Relaxed structures: amorphous As5Se86Te9

A learned potential made each cell by melting and quenching, and DFT then relaxed it at 0 K.

A cell of the glass, with its volume free (As4Se84Te9), relaxed in r2SCAN+rVV10:
97
Lattice="14.5158 0 0 0 14.5158 0 0 0 14.5158" pbc="T T T"
Te 9.47 3.28 0.08
Se 4.904 4.341 0.1
As 11.509 10.658 0.391
Se 5.797 11.33 0.544
Se 12.819 4.998 1.117
Se 7.359 14.325 1.163
Se 7.169 6.161 1.376
Se 7.863 8.379 1.523
Se 2.029 6.155 1.85
Se 9.446 11.042 1.764
Se 11.241 3.492 2
Se 13.028 10.12 2.15
Se 1.505 2.687 2.295
Te 9.534 0.254 2.373
Se 0.839 0.449 2.394
Se 12.939 6.99 2.398
Se 3.773 7.612 2.398
Se 2.762 13.65 2.483
Se 13.246 12.466 2.632
Se 9.536 7.532 3.174
Se 6.182 2.474 3.307
Se 0.424 6.546 3.564
Se 4.986 6.299 3.911
Se 7.803 3.853 4.222
Se 10.493 9.382 4.193
Se 11.65 12.911 4.234
Se 8.31 0.18 4.83
Se 1.151 9.931 4.779
Se 3.064 13.242 4.795
Se 5.993 11.481 4.924
Se 11.95 4.816 5.094
Se 5.169 1.574 5.229
Se 6.831 9.307 5.196
Se 9.325 2.151 5.331
Se 1.059 12.241 5.452
Se 3.123 2.664 5.561
Se 3.324 6.452 5.631
Se 9.851 5.448 5.916
Se 12.515 11.496 6.029
As 9.025 9.423 6.183
Se 0.324 1.408 6.483
Se 8.92 11.797 6.527
Se 13.447 5.604 6.745
Se 12.607 1.027 6.779
Se 1.003 8.686 6.775
Se 3.628 4.553 6.919
Se 13.265 7.992 6.964
Se 5.503 12.146 7.15
Se 7.072 6.628 7.513
Te 7.934 4.064 7.601
Se 10.95 12.193 7.647
Se 3.7 10.807 7.865
Te 1.727 14.506 8.364
As 11.21 5.094 8.53
Se 4.719 8.828 8.532
Se 11.899 2.28 8.608
Se 10.582 7.603 8.712
Se 14.422 11.107 8.789
Se 8.295 7.553 9.252
Se 14.116 13.377 9.407
Se 2.376 1.853 9.834
Te 5.282 3.645 9.822
Te 0.045 3.697 9.842
Se 9.199 4.234 9.759
Se 2.537 6.825 9.803
Se 9.241 0.841 10.23
Se 9.187 13.034 10.189
Se 12.675 5.487 10.455
Se 14.421 9.742 10.703
Se 10.733 10.07 10.76
Se 3.49 12.6 10.827
As 2.237 9.004 10.929
Te 5.9 11.825 10.928
Se 5.584 1.364 11.038
Te 5.58 9.144 11.236
Se 1.639 5.149 11.264
Se 6.458 5.231 11.42
Se 11.068 12.278 11.498
Se 7.707 1.394 11.985
Se 13.087 1.132 12.156
Se 11.23 4.322 12.334
Se 9.568 9.061 12.565
Se 4.754 5.92 12.886
Se 3.158 13.665 12.948
Se 0.905 13.231 12.988
Se 1.684 8.067 13.083
Se 13.102 3.249 13.169
Se 3.644 2.526 13.789
Se 12.609 14.33 14.05
Se 11.283 8.427 14.057
Se 10.257 14.513 14.142
Se 8.802 5.668 14.231
Se 5.71 9.197 14.173
Se 2.371 9.981 14.286
Te 8.15 12.179 14.332
Se 1.494 3.101 14.502
Se 0.526 11.401 14.505

A cell of the glass, with its volume free (As6Se87Te9), relaxed in r2SCAN+rVV10:
102
Lattice="14.732 0 0 0 14.732 0 0 0 14.732" pbc="T T T"
Se 1.121 9.083 0.036
Se 1.363 1.471 0.243
Se 3.908 12.424 0.211
Se 12.752 12.954 0.419
Se 6.268 1.835 0.459
Te 3.657 5.781 0.465
Se 11.068 8.887 0.776
Se 7.481 10.074 1.123
As 1.217 11.166 1.389
Te 8.29 0.822 1.542
Se 6.798 5.164 1.598
Se 12.968 7.775 1.586
Se 9.791 2.937 1.742
Se 3.647 13.999 1.943
Se 0.793 2.858 2.02
Se 8.518 6.641 2.089
Te 12.172 5.526 2.513
Se 2.638 5.804 2.721
Se 7.488 8.572 2.963
Se 14.119 10.839 2.96
Se 13.638 14.574 3.054
Se 2.124 8.105 3.265
Se 10.66 11.423 3.426
Se 5.416 13.43 3.379
Se 11.292 14.682 3.536
As 11.118 2.358 3.645
Se 5.502 2.296 3.75
Se 6.886 4.158 3.807
Se 1.805 1.894 3.936
Se 5.093 11.193 4.083
Se 8.455 11.64 4.188
Se 14.523 12.779 4.268
Se 11.222 9.344 4.497
Se 10.811 5.795 4.641
As 3.576 3.361 4.747
Se 0.433 7.497 4.772
Se 4.979 7.661 5.176
Se 9.483 2.249 5.429
Te 14.238 3.995 5.381
Se 8.359 13.427 5.748
Se 1.932 10.613 5.808
Se 6.913 6.706 6.059
Se 1.76 6.02 6.168
Se 4.205 11.241 6.227
Te 12.543 5.851 6.561
Se 10.361 9.755 6.598
Se 3.525 1.904 6.693
Se 11.34 1.944 6.825
Se 3.463 7.462 6.977
Se 11.892 14.344 7.045
Se 14.678 2.489 7.407
Se 6.699 3.821 7.498
Te 12.537 10.843 7.52
Se 1.527 14.042 7.685
Se 7.372 8.227 7.881
Se 8.941 12.833 7.926
Se 2.1 3.211 8.024
Se 1.449 10.413 8.13
Te 6.752 1.479 8.351
Te 9.611 7.286 8.521
Se 3.624 13.498 8.578
Se 0.155 8.546 8.691
Se 5.017 4.939 8.948
As 9.692 3.703 8.971
Se 6.89 12.657 9.156
Se 0.071 12.914 9.162
Se 11.56 14.281 9.361
Se 14.382 5.277 9.964
Se 1.376 6.818 10.013
Se 11.979 11.064 9.974
Se 8.623 1.835 10.089
Se 11.819 3.123 10.06
Se 4.041 0.405 10.233
Se 13.73 14.722 10.244
Se 8.999 5.566 10.341
Se 3.666 9.209 10.386
Se 6.986 10.813 10.578
Se 4.782 3.653 10.805
Se 12.404 8.826 10.8
Se 1.297 2.325 11.531
Se 2.15 0.159 11.695
Se 10.216 8.721 11.794
Se 2.575 10.787 11.795
Te 4.427 7.364 11.947
Se 13.193 5.945 11.968
As 11.543 4.168 12.183
Se 8.34 11.448 12.395
Se 10.631 14.306 12.401
Se 6.425 4.338 12.466
Se 0.614 9.785 12.598
Se 6.641 8.098 12.862
Se 7.23 2.231 12.991
Se 5.031 13.412 13.095
Se 7.343 13.457 13.248
Se 12.889 2.548 13.408
As 2.609 2.974 13.441
Se 11.492 12.202 13.381
Se 1.626 5.13 13.732
Se 10.379 7.475 13.709
Se 10.994 1.239 13.98
Se 5.668 9.548 14.533
Se 0.334 12.857 14.641

A cell of the glass, with its volume free (As4Se84Te9), relaxed in r2SCAN+rVV10:
97
Lattice="14.521 0 0 0 14.521 0 0 0 14.521" pbc="T T T"
Te 2.091 3.416 0.075
Se 8.031 5.518 0.257
Se 12.192 13.737 0.431
Se 10.667 7.499 0.478
Se 9.22 3.601 1.02
Se 5.21 8.192 1.411
Se 12.91 4.286 1.483
Se 2.124 12.217 1.454
Se 8.421 10.492 1.671
Se 5.704 12.903 1.669
As 8.109 12.901 1.792
Se 7.556 2.273 1.988
Se 1.957 9.942 2.004
Te 10.929 10.511 2.296
Te 13.467 6.595 2.444
Se 11.448 12.962 2.562
Se 14.313 10.083 2.88
Se 14.048 1.363 3.178
Se 12.201 2.818 3.19
Se 5.809 9.417 3.359
Se 7.803 6.127 3.503
As 1.5 13.276 3.525
Se 10.075 5.75 3.718
Se 1.141 6.33 3.681
Se 4.918 4.242 3.856
Se 1.218 2.826 4.003
Se 7.716 13.247 4.176
Se 8.167 2.484 4.257
Se 0.367 11.458 4.691
Se 4.062 0.662 4.87
As 6.982 4.428 5.05
Te 3.905 9.037 5.025
Se 3.289 12.972 5.078
Se 10.744 7.491 5.292
Se 8.165 11.188 5.318
Se 10.794 0.488 5.648
Se 3.712 5.104 5.733
Se 14.383 6.425 5.755
Se 2.268 1.91 5.879
Se 11.795 11.88 6.172
Se 4.919 7.041 6.269
Te 8.425 7.894 6.366
Se 6.991 0.688 6.714
Se 12.505 1.662 6.742
Se 12.482 9.677 6.724
Se 9.595 11.954 7.019
Se 9.151 1.331 7.272
Se 1.812 8.816 7.463
Se 1.263 6.37 7.602
Se 0.276 3.684 7.663
Se 0.353 13.468 7.664
Se 10.326 4.685 7.752
Se 5.112 12.087 7.811
Se 13.105 0.193 8.518
Te 5.708 3.576 8.477
Se 6.84 13.506 8.457
Se 11.98 6.217 8.638
Te 9.762 8.893 8.632
Se 2.289 14.468 8.707
Se 13.565 9.817 8.857
Se 3.586 8.979 8.979
Se 3.385 12.541 9.394
Se 9.418 3.971 9.731
Se 6.378 7.482 9.679
Se 0.467 2.843 9.809
Se 6.989 2.13 10.135
Se 5.346 5.461 10.186
Se 12.66 5.058 10.521
Se 8.667 7.438 10.461
Se 11 2.354 10.629
Se 11.946 9.936 10.585
Se 11.181 12.183 10.6
Te 8.542 11.522 10.65
Se 5.257 0.678 10.816
Se 2.142 4.263 10.768
Se 9.817 0.35 10.884
Se 2.746 8.002 10.957
Se 5.888 10.543 11.063
Se 0.971 9.363 11.5
Se 13.853 13.846 11.78
Se 1.329 0.459 12.229
Se 4.155 1.994 12.463
Se 8.371 5.241 12.518
Se 13.044 7.48 12.51
Se 1.842 11.269 12.692
Se 1.124 4.939 12.784
As 6.834 9.254 12.801
Te 11.174 5.766 12.874
Se 8.981 0.351 13.12
Se 8.718 10.846 13.121
Se 14.232 11.956 13.228
Se 5.342 13.398 13.932
Se 12.164 9.055 14.087
Se 4.953 9.793 14.222
Se 10.79 1.014 14.424
Se 5.218 1.221 14.427
Se 0.7 1.316 14.425

A cell of the glass, with its volume free (As6Se87Te9), relaxed in r2SCAN+rVV10:
102
Lattice="14.795 0 0 0 14.795 0 0 0 14.795" pbc="T T T"
Se 5.951 6.395 0.318
Se 13.881 5.596 0.457
Se 13.326 11.395 0.543
Se 11.04 11.032 0.64
Se 4.031 1.044 0.77
Se 11.683 6.802 0.819
Se 4.478 3.336 0.881
Se 1.917 10.407 0.931
Se 7.49 12.727 0.995
Se 13.965 1.792 1.127
Se 1.528 12.739 1.12
Se 7.252 1.445 1.877
Se 8.361 8.617 1.88
Se 5.386 12.513 1.929
Se 10.916 3.621 2.048
Se 8.609 14.386 2.288
Se 14.703 5.247 2.601
Se 12.824 13.873 2.617
Se 3.222 3.938 2.818
Se 11.112 5.912 2.861
As 11.332 10.387 2.946
Se 7.996 6.624 2.995
Te 1.722 6.975 3.228
Te 0.457 13.321 3.349
Se 0.053 8.919 3.474
Se 5.726 7.208 3.618
Se 9.005 10.198 3.555
Se 10.072 2.377 3.827
Se 5.726 11.038 3.779
Se 11.416 12.62 4.002
Te 3.07 10.231 4.056
Se 3.256 0.143 4.282
Se 4.568 3.54 4.683
Se 5.556 0.127 4.817
Se 13.237 8.047 5.017
Se 12.081 2.04 5.075
Se 12.609 4.264 5.528
Te 5.256 5.873 5.665
Se 9.652 7.719 5.73
Se 0.736 2.448 5.767
Te 5.985 12.667 5.901
Se 2.215 0.724 6.341
Se 8.612 0.746 6.272
As 1.835 4.702 6.413
Se 13.903 11.135 6.431
Se 2.921 10.511 6.555
Se 10.374 10.85 6.635
Se 9.365 5.574 6.711
Se 6.661 9.713 6.877
Se 14.047 8.833 7.046
Se 10.569 14.48 7.108
Se 11.512 5.004 7.483
Se 2.414 8.356 7.456
As 8.978 9.137 7.528
Se 13.525 14.04 7.657
Se 8.645 2.547 7.816
Se 6.372 3.099 7.946
Se 0.111 5.598 7.913
Se 3.246 4.113 8.154
Se 9.909 12.563 8.274
As 14.751 12.153 8.455
Te 14.701 1.418 8.636
Se 4.241 7.776 8.811
Se 6.697 10.594 9.12
Se 5.388 1.396 9.24
Se 6.427 12.944 9.196
Se 2.966 14.232 9.797
Te 0.87 4.131 9.855
Se 10.888 7.525 9.923
Se 3.192 11.075 9.995
Se 13.181 11.224 10.064
Se 13.082 3.692 10.617
Se 0 9.605 10.559
Se 7.092 7.83 10.742
Se 3.56 8.878 10.788
As 4.604 12.812 10.876
Se 1.062 13.617 11.125
Se 14.671 0.867 11.216
As 12.851 7.113 11.258
Se 9.768 11.368 11.305
Se 9.316 13.696 11.395
Se 5.645 2.044 11.502
Se 11.534 14.527 11.505
Se 3.935 5.464 11.58
Te 9.06 6.554 11.565
Se 3.68 3.098 12.116
Se 6.606 9.691 12.305
Se 12.356 5.033 12.416
Se 1.854 5.977 12.421
Se 1.041 10.263 12.57
Se 12.226 8.636 13.01
Se 8.692 10.296 13.099
Se 6.803 5.151 13.197
Se 12.094 14.253 13.749
Se 2.229 0.866 13.975
Se 8.598 4.189 14.409
Se 7.989 1.951 14.458
Se 0.826 2.648 14.493
Se 4.301 7.88 14.458
Te 14.444 9.166 14.469
Se 11.988 1.648 14.683
Se 2.297 6.714 14.743

A cell of the glass, with its volume free (As4Se85Te9), relaxed in r2SCAN+rVV10:
98
Lattice="14.6095 0 0 0 14.6095 0 0 0 14.6095" pbc="T T T"
Se 0.191 13.342 0.045
Se 9.648 12.993 0.054
Se 2.633 7.852 0.306
Se 1.226 9.711 0.43
Se 5.238 12.768 0.359
Se 10.682 1.941 0.54
Se 1.604 1.774 0.615
Se 3.476 3.282 0.786
Se 7.704 4.735 0.882
Se 5.678 5.865 0.866
Se 9.299 6.474 1.208
Se 12.268 8.057 1.164
Se 9.214 0.29 1.393
Se 12.151 10.417 1.379
Se 13.161 13.763 1.839
Se 0.007 2.899 1.886
Te 5.239 1.871 1.955
Se 7.823 10.68 2.143
Se 14.069 7.518 2.74
Se 7.081 8.727 3.205
Se 5.52 5.692 3.297
Se 13.393 5.436 3.446
Se 8.996 7.379 3.374
Se 11.758 10.823 3.65
Te 3.094 5.844 3.802
Se 8.334 12.242 3.813
Se 14.233 13.516 3.838
Se 6.483 13.709 4.023
Se 2.559 0.878 4.089
Se 4.424 2.366 4.313
Se 9.103 4.279 4.337
Se 9.187 1.924 4.421
Te 0.505 2.24 4.399
Se 13.949 11.129 4.385
Se 11.489 1.442 4.553
Se 3.27 8.159 5.041
Se 1.001 8.219 5.479
Se 12.35 8.115 5.56
Se 3.213 12.744 5.798
Te 12.333 5.54 5.939
Se 5.436 13.536 6.099
Se 8.765 4.947 6.547
Se 6.367 5.248 6.621
Se 11.835 0.979 6.847
Se 9.043 9.397 7.039
Se 3.027 10.853 7.115
Se 8.859 11.757 7.068
Se 12.022 13.274 7.117
Se 14.358 12.83 7.175
Se 3.216 4.907 7.365
Se 3.342 1.504 7.496
Se 14.341 5.206 7.477
Se 6.201 7.432 7.475
As 0.542 7.491 7.791
Te 11.417 8.934 7.776
Se 1.014 1.631 7.865
Se 2.69 6.856 8.622
Se 6.206 2.99 8.691
Se 5.954 10.806 8.656
Se 0.418 14.236 8.968
As 3.809 3.254 9.074
Se 11.545 4.137 9.215
Te 9.37 12.281 9.522
Se 6.285 7.208 9.801
Te 2.783 12.032 9.75
Se 9.309 3.855 9.873
Se 12.761 2.265 9.983
Se 4.33 9.999 10.159
Se 5.993 1.385 10.415
Se 8.568 7.484 10.373
Se 7.645 10.601 10.388
Se 13.639 11.556 10.406
Se 0.954 4.59 10.872
Se 13.118 7.064 10.914
Se 0.953 10.475 11.329
Se 9.031 5.495 11.526
Se 11.647 8.82 11.466
Se 10.236 0.584 11.735
As 14.197 2.812 11.839
Se 4.785 4.709 11.87
Se 6.173 2.864 12.264
Se 12.325 12.135 12.257
As 0.434 7.173 12.364
Se 2.409 13.069 12.42
Se 8.696 13.61 12.584
Se 2.588 4.398 12.693
Se 3.268 0.552 12.767
Se 3.923 8.223 12.986
Se 6.03 11.565 13.007
Se 9.683 2.457 13.074
Se 13.27 14.121 13.093
Te 12.564 4.297 13.311
Se 14.203 9.36 13.332
Se 9.167 10.103 13.313
Se 10.367 8.133 13.418
Te 6.324 9.119 13.597
Se 5.474 0.106 13.767
Se 14.494 5.636 14.209

A cell of the glass, with its volume free (As6Se87Te9), relaxed in r2SCAN+rVV10:
102
Lattice="14.742 0 0 0 14.742 0 0 0 14.742" pbc="T T T"
Se 4.662 5.471 0.045
Se 6.394 11.033 0.05
Se 9.677 14.494 0.03
Se 2.544 2.274 0.251
Se 4.024 10.947 0.513
Se 11.518 13.233 0.51
Se 0.459 7.924 0.734
Se 12.071 5.876 0.965
Se 2.771 4.66 1.12
Se 0.778 11.943 1.09
Se 3.862 8.731 1.208
Te 13.142 0.233 1.807
Se 14.277 6.041 1.764
Se 6.988 7.95 1.956
Se 7.313 10.315 2.049
Te 6.093 13.809 1.991
Te 7.741 2.974 2.074
Se 11.529 2.045 2.183
Se 8.613 13.902 2.212
Se 13.778 11.244 2.402
Te 2.077 13.874 2.372
Se 9.175 7.239 2.502
Se 5.452 0.965 3.604
Se 6.448 4.568 3.561
Te 2.933 5.979 3.746
Se 14.468 9.356 3.773
Se 10.388 11.351 3.767
Se 12.361 8.364 3.895
Se 10.537 2.077 4.447
Se 1.363 4.141 4.509
Se 4.673 10.569 4.572
Se 2.388 10.658 4.624
Se 9.005 7.104 4.832
Se 1.603 12.938 4.802
Se 13.529 13.566 5.006
Se 8.129 4.901 5.158
Se 9.444 12.846 5.222
Se 2.763 2.43 5.391
Se 11.159 9.714 5.375
Se 4.721 14.616 5.566
Te 11.249 0.07 5.796
Se 12.003 5.006 6.142
Se 3.286 7.069 6.156
Se 7.879 1.457 6.936
Se 7.261 10.993 6.92
Se 6.629 14.195 6.889
Se 4.985 10.474 6.963
Se 13.151 12.371 6.986
Te 0.883 6.643 7.051
Se 5.223 4.367 7.3
Se 12.462 7.003 7.399
Se 3.191 3.174 7.55
Se 10.42 4.105 7.645
Se 1.041 9.213 7.704
Se 8.495 9.184 7.833
Se 9.092 5.973 8.155
Se 12.89 0.806 8.713
Se 14.362 2.68 8.745
Te 6.874 3.047 8.702
Se 9.515 13.426 8.686
Se 14.246 13.603 8.71
Se 14.043 9.782 9.102
Se 4.334 7.531 9.194
Se 0.989 5.586 9.268
Se 12.581 6.168 9.564
Se 10.574 11.617 9.666
Se 5.037 0.709 9.961
Se 8.837 10.052 9.996
As 10.217 6.666 10.23
Se 3.627 9.503 10.284
As 6.16 12.177 10.334
Se 3.805 5.794 10.648
Se 4.12 13.384 10.734
Te 8.788 0.128 10.831
Se 1.309 0.399 10.967
Se 7.298 7.148 11.005
As 14.354 2.099 11.097
Se 0.15 8.749 11.14
Se 9.852 4.541 11.322
Se 6.145 5.163 11.295
Se 5.38 10.279 11.646
Se 4.462 2.164 11.739
Se 13.134 11.843 11.873
Se 10.866 0.383 11.991
Se 12.09 4.35 12.065
Se 7.644 12.905 12.131
Se 0.763 3.95 12.185
Se 12.904 8.19 12.193
Se 0.708 11.855 12.282
As 0.613 14.158 13.068
Se 7.893 2.393 13.343
Se 7.62 7.86 13.295
Se 1.502 7.163 13.51
Se 5.757 1.464 13.557
As 12.882 10.157 13.63
As 3.886 7.566 13.822
Se 9.863 7.715 13.906
Se 0.404 2.779 14.223
Se 10.549 9.98 14.329
Se 2.696 14.215 14.251
Se 11.926 3.932 14.362
Se 8.011 4.354 14.661
